Relaxed structures from a DFT study of a stack of GeO2 on Ge(001) (model 2)

They can include metastable forms and reference structures, such as a clean host or a free molecule. Learned potentials proposed many of the starting structures, and made any amorphous part.

A periodic cell (Ge124H4O64), relaxed in r2SCAN:
192
Lattice="11.3532 0 0 0 11.3532 0 -0.3471 0.6245 28.2975" pbc="T T T"
O 11.113 2.517 0.064
Ge 4.569 4.322 0.093
O 6.191 8.173 0.104
Ge 7.637 1.671 0.174
O 0.66 8.389 0.167
O 3.965 9.779 0.326
O 9.862 10.17 0.872
O 9.54 4.504 1.021
Ge 5.2 8.962 1.329
Ge 2.903 5.7 1.416
Ge 5.858 2.83 1.541
Ge 11.069 9.017 1.535
Ge 8.395 5.72 1.636
Ge 8.707 11.344 1.619
Ge 2.244 0.757 1.747
Ge 0.375 2.443 1.738
Ge 1.369 4.412 2.839
Ge 4.12 7.281 2.84
Ge 9.808 7.314 2.844
Ge 6.906 10.149 2.803
Ge 4.19 1.643 2.95
Ge 1.29 10.226 2.998
Ge 9.919 1.506 3.111
Ge 6.967 4.385 3.068
Ge 11.257 5.858 4.234
Ge 5.575 0.177 4.338
Ge 2.716 8.694 4.296
Ge 8.319 8.684 4.26
Ge 8.455 2.993 4.41
Ge 2.801 3.106 4.367
Ge 5.544 5.908 4.354
Ge 11.262 0.131 4.561
Ge 1.289 7.272 5.723
Ge 4.161 10.093 5.746
Ge 1.388 1.635 5.797
Ge 6.986 1.589 5.787
Ge 9.888 4.448 5.753
Ge 4.15 4.503 5.817
Ge 7 7.282 5.77
Ge 9.742 10.054 5.792
Ge 2.771 0.183 7.184
Ge 8.389 0.163 7.21
Ge -0.057 3.038 7.197
Ge 5.578 3.045 7.186
Ge 2.705 5.893 7.204
Ge 8.438 5.852 7.16
Ge 5.577 8.695 7.188
Ge 11.203 8.655 7.173
Ge 4.165 1.614 8.611
Ge 9.847 1.597 8.59
Ge 1.322 4.451 8.647
Ge 7.01 4.452 8.597
Ge 9.829 7.241 8.629
Ge 4.156 7.284 8.614
Ge 1.295 10.12 8.555
Ge 6.98 10.117 8.633
Ge 8.429 3.028 9.995
Ge 5.577 5.849 10.036
Ge 2.719 8.721 9.974
Ge 8.395 8.664 10.024
Ge -0.087 11.536 10.023
Ge 5.58 11.568 10.027
Ge 2.748 3.023 10.054
Ge -0.106 5.844 10.065
Ge 6.994 1.656 11.431
Ge 1.348 7.295 11.416
Ge 4.132 10.139 11.386
Ge 9.838 10.079 11.411
Ge 1.325 1.605 11.481
Ge 4.174 4.432 11.495
Ge 9.816 4.413 11.466
Ge 6.971 7.274 11.481
Ge -0.079 8.668 12.838
Ge 5.494 8.722 12.827
Ge 8.378 11.509 12.752
Ge -0.107 3.025 12.903
Ge 5.605 3.038 12.95
Ge 8.393 5.826 12.887
Ge 2.761 5.908 12.864
Ge 2.793 11.538 12.865
Ge 9.771 1.51 14.191
Ge 1.388 10.063 14.225
Ge 6.922 10.167 14.18
Ge 1.332 4.52 14.273
Ge 9.905 7.198 14.255
Ge 4.224 1.541 14.352
Ge 6.994 4.478 14.429
Ge 4.123 7.34 14.353
Ge 8.266 8.573 15.397
Ge -0.039 11.508 15.51
Ge 8.394 2.9 15.646
Ge 2.798 3.092 15.569
Ge -0.102 5.846 15.82
Ge 5.851 6.297 15.785
Ge 2.681 8.697 15.824
Ge 5.633 11.448 15.845
O 7.117 7.467 16.166
H 3.639 3.95 16.524
Ge 1.207 1.774 16.792
O 8.829 9.419 16.831
Ge 10.107 3.984 16.965
Ge 7.06 1.593 17.197
Ge 1.056 7.469 17.305
Ge 4.051 10.12 17.28
Ge 10.389 10.103 17.254
O 0.054 2.916 17.546
O 5.234 6.204 17.46
O -0.002 8.765 17.909
O 5.922 2.72 18.041
Ge 2.602 0.553 18.371
O 9.209 4.242 18.471
O 4.565 8.925 18.525
O 10 11.251 18.526
O 1.678 6.632 18.752
Ge 5.295 7.353 18.798
Ge 8.363 0.451 18.927
O 7.335 10.363 18.981
O 3.344 2.012 19.112
Ge 5.002 2.384 19.492
O 1.606 11.005 19.512
O 6.801 7.719 19.632
O 4.401 6.396 19.98
Ge 9.865 4.227 20.084
O 5.626 0.89 20.164
H 8.505 1.162 20.268
O 10.781 5.714 20.267
Ge 1.174 5.899 20.268
Ge 7.289 9.255 20.312
O 10.856 2.829 20.459
O 1.883 4.291 20.528
O 5.178 3.631 20.681
O 8.859 9.053 21.026
O 8.456 3.992 21.073
Ge 5.037 5.291 21.175
Ge 1.098 11.265 21.159
Ge 0.965 3.051 21.397
O 10.743 11.059 21.384
O 1.71 1.497 21.605
O 6.344 9.982 21.62
O 1.576 6.891 21.651
Ge 5.711 11.598 21.782
O 6.537 5.851 21.863
O 1.812 9.955 22.043
O 4 8.292 22.348
Ge 9.746 9.934 22.26
Ge 7.887 4.911 22.433
O 3.877 5.377 22.477
O 4.189 11.324 22.58
O 6.501 1.48 22.705
Ge 2.993 6.864 22.672
Ge 3.339 9.838 22.844
O 9.237 5.899 22.915
O 0.528 3.634 22.984
O 10.414 8.601 23.162
O 8.774 10.959 23.3
O 7.433 3.915 23.782
Ge 9.366 7.37 23.836
O 7.715 7.968 23.988
Ge 6.715 2.385 24.176
O 0.597 11.078 24.212
O 2.631 6.961 24.384
H 1.301 10.425 24.372
Ge 0.917 3.285 24.647
O 2.997 9.753 24.579
O 2.561 2.694 24.753
Ge 8.459 11.232 24.998
O 5.333 2.805 25.144
O 7.854 1.514 25.171
O 10.239 7.087 25.304
O -0.136 2.133 25.439
O 0.713 4.822 25.416
O 5.117 8.126 25.356
Ge 3.366 8.214 25.373
Ge 6.825 8.499 25.403
O 7.138 10.219 25.568
Ge 0.105 11.773 25.73
Ge 3.807 2.736 25.968
O 9.845 11.136 26.069
Ge 10.776 5.695 26.184
O 9.37 4.701 26.521
O 7.534 7.564 26.698
O 2.538 8.156 26.893
O 3.841 1.292 26.969
O 3.495 4.128 26.99
O 1.265 11.346 26.975
H 6.619 1.802 27.205
O 5.341 6.092 27.637
O 0.153 6.364 27.615
Ge 2.667 11.783 27.974
Ge 9.165 3.867 28.056
Ge 6.604 7.222 28.145
Ge 1.315 7.609 28.064

A periodic cell (Ge124H4O64), relaxed in HSE06:
192
Lattice="11.3532 0 0 0 11.3532 0 -0.3471 0.6245 28.2975" pbc="T T T"
O 11.118 2.518 0.099
Ge 4.583 4.326 0.111
Ge 7.652 1.681 0.195
O 6.215 8.176 0.154
O 0.663 8.368 0.198
O 3.989 9.807 0.361
O 9.854 10.161 0.901
O 9.545 4.514 1.039
Ge 2.908 5.704 1.414
Ge 5.21 8.97 1.355
Ge 11.07 9.016 1.548
Ge 5.868 2.834 1.558
Ge 8.404 5.728 1.65
Ge 8.71 11.342 1.635
Ge 2.252 0.761 1.773
Ge 0.385 2.443 1.765
Ge 1.377 4.419 2.848
Ge 4.118 7.286 2.848
Ge 6.907 10.156 2.822
Ge 9.811 7.32 2.861
Ge 4.2 1.651 2.966
Ge 1.289 10.227 3.011
Ge 9.922 1.505 3.127
Ge 6.973 4.394 3.081
Ge 11.262 5.861 4.243
Ge 2.715 8.696 4.306
Ge 8.321 8.69 4.272
Ge 5.578 0.183 4.354
Ge 8.458 2.997 4.419
Ge 2.808 3.113 4.375
Ge 5.544 5.915 4.36
Ge 11.265 0.13 4.576
Ge 1.291 7.273 5.731
Ge 1.394 1.639 5.8
Ge 6.991 1.594 5.797
Ge 4.155 4.509 5.825
Ge 9.894 4.451 5.758
Ge 7.002 7.285 5.776
Ge 4.163 10.094 5.752
Ge 9.742 10.054 5.802
Ge 2.773 0.185 7.186
Ge 8.392 0.165 7.216
Ge -0.053 3.039 7.199
Ge 5.58 3.047 7.191
Ge 2.708 5.895 7.209
Ge 8.441 5.853 7.162
Ge 5.579 8.697 7.192
Ge 11.205 8.655 7.179
Ge 4.167 1.615 8.613
Ge 9.851 1.599 8.591
Ge 1.325 4.451 8.648
Ge 7.013 4.454 8.598
Ge 9.831 7.24 8.632
Ge 4.16 7.285 8.615
Ge 1.296 10.122 8.554
Ge 6.982 10.117 8.636
Ge 8.431 3.028 9.993
Ge 5.579 5.849 10.034
Ge 2.721 8.722 9.97
Ge 8.396 8.663 10.023
Ge -0.085 11.536 10.022
Ge 5.582 11.569 10.027
Ge 2.75 3.022 10.053
Ge -0.104 5.843 10.064
Ge 6.996 1.657 11.428
Ge 1.353 7.293 11.41
Ge 4.133 10.138 11.38
Ge 9.839 10.079 11.406
Ge 1.325 1.604 11.478
Ge 4.178 4.429 11.489
Ge 9.818 4.411 11.462
Ge 6.971 7.273 11.478
Ge 8.378 11.508 12.746
Ge -0.075 8.667 12.825
Ge 5.49 8.719 12.82
Ge -0.107 3.023 12.898
Ge 5.606 3.035 12.943
Ge 8.393 5.823 12.879
Ge 2.765 5.905 12.856
Ge 2.793 11.536 12.857
Ge 9.773 1.509 14.184
Ge 9.908 7.198 14.236
Ge 1.389 10.058 14.213
Ge 6.919 10.164 14.169
Ge 4.223 1.538 14.341
Ge 1.335 4.518 14.263
Ge 4.125 7.335 14.348
Ge 6.993 4.474 14.418
Ge 8.268 8.568 15.377
Ge -0.037 11.504 15.497
Ge 8.394 2.898 15.637
Ge 2.799 3.089 15.56
Ge -0.102 5.844 15.8
Ge 5.86 6.29 15.77
Ge 2.672 8.686 15.812
Ge 5.627 11.445 15.83
O 7.142 7.438 16.127
H 3.643 3.946 16.513
Ge 1.204 1.772 16.781
O 8.832 9.422 16.799
Ge 10.11 3.986 16.95
Ge 7.055 1.589 17.183
Ge 10.384 10.098 17.235
Ge 1.045 7.461 17.296
Ge 4.042 10.114 17.257
O 5.26 6.208 17.444
O 0.052 2.915 17.518
O -0.012 8.759 17.875
O 5.923 2.707 18.031
Ge 2.596 0.54 18.355
O 9.225 4.279 18.45
O 4.579 8.915 18.478
O 9.99 11.253 18.491
O 1.637 6.62 18.747
Ge 5.303 7.352 18.779
Ge 8.362 0.448 18.908
O 7.343 10.363 18.981
O 3.361 1.979 19.091
Ge 5.004 2.38 19.478
O 1.608 10.994 19.498
O 6.794 7.729 19.622
O 4.411 6.398 19.955
Ge 9.838 4.253 20.074
O 5.651 0.915 20.175
H 8.513 1.175 20.238
O 10.756 5.728 20.285
Ge 1.144 5.907 20.271
Ge 7.287 9.256 20.304
O 10.816 2.858 20.465
O 1.834 4.298 20.537
O 5.148 3.642 20.647
O 8.422 4.022 21.044
O 8.845 9.059 21.029
Ge 1.084 11.256 21.135
Ge 5.019 5.292 21.155
Ge 0.928 3.05 21.394
O 10.739 11.039 21.383
O 1.671 1.496 21.56
O 1.57 6.895 21.642
O 6.339 9.987 21.6
Ge 5.706 11.595 21.775
O 6.507 5.834 21.868
O 1.8 9.965 22.034
O 3.976 8.294 22.337
Ge 9.741 9.922 22.261
Ge 7.862 4.905 22.425
O 3.855 5.384 22.446
O 4.172 11.313 22.535
O 6.485 1.441 22.741
Ge 2.981 6.867 22.663
Ge 3.324 9.838 22.825
O 9.201 5.893 22.916
O 0.511 3.588 22.995
O 10.388 8.58 23.153
O 8.798 10.944 23.32
O 7.421 3.893 23.758
Ge 9.345 7.357 23.835
O 7.703 7.955 24.006
Ge 6.715 2.372 24.184
O 0.632 11.058 24.267
O 2.65 6.966 24.376
H 1.369 10.447 24.43
O 3.008 9.749 24.56
Ge 0.922 3.279 24.654
O 2.575 2.729 24.764
Ge 8.469 11.231 25.007
O 7.856 1.506 25.171
O 5.339 2.784 25.157
O 10.212 7.064 25.297
O 0.693 4.819 25.396
O 5.114 8.148 25.379
Ge 3.368 8.219 25.367
Ge 6.823 8.5 25.415
O -0.097 2.123 25.468
O 7.157 10.211 25.57
Ge 0.118 11.765 25.763
Ge 3.815 2.745 25.977
O 9.852 11.145 26.073
Ge 10.774 5.692 26.181
O 9.386 4.694 26.553
O 7.525 7.576 26.714
O 2.524 8.17 26.876
O 3.818 1.306 26.977
O 3.53 4.131 27.005
O 1.261 11.358 27.023
H 6.641 1.819 27.218
O 0.171 6.371 27.59
O 5.353 6.105 27.68
Ge 2.676 11.789 27.999
Ge 9.182 3.874 28.088
Ge 1.321 7.61 28.055
Ge 6.616 7.233 28.165
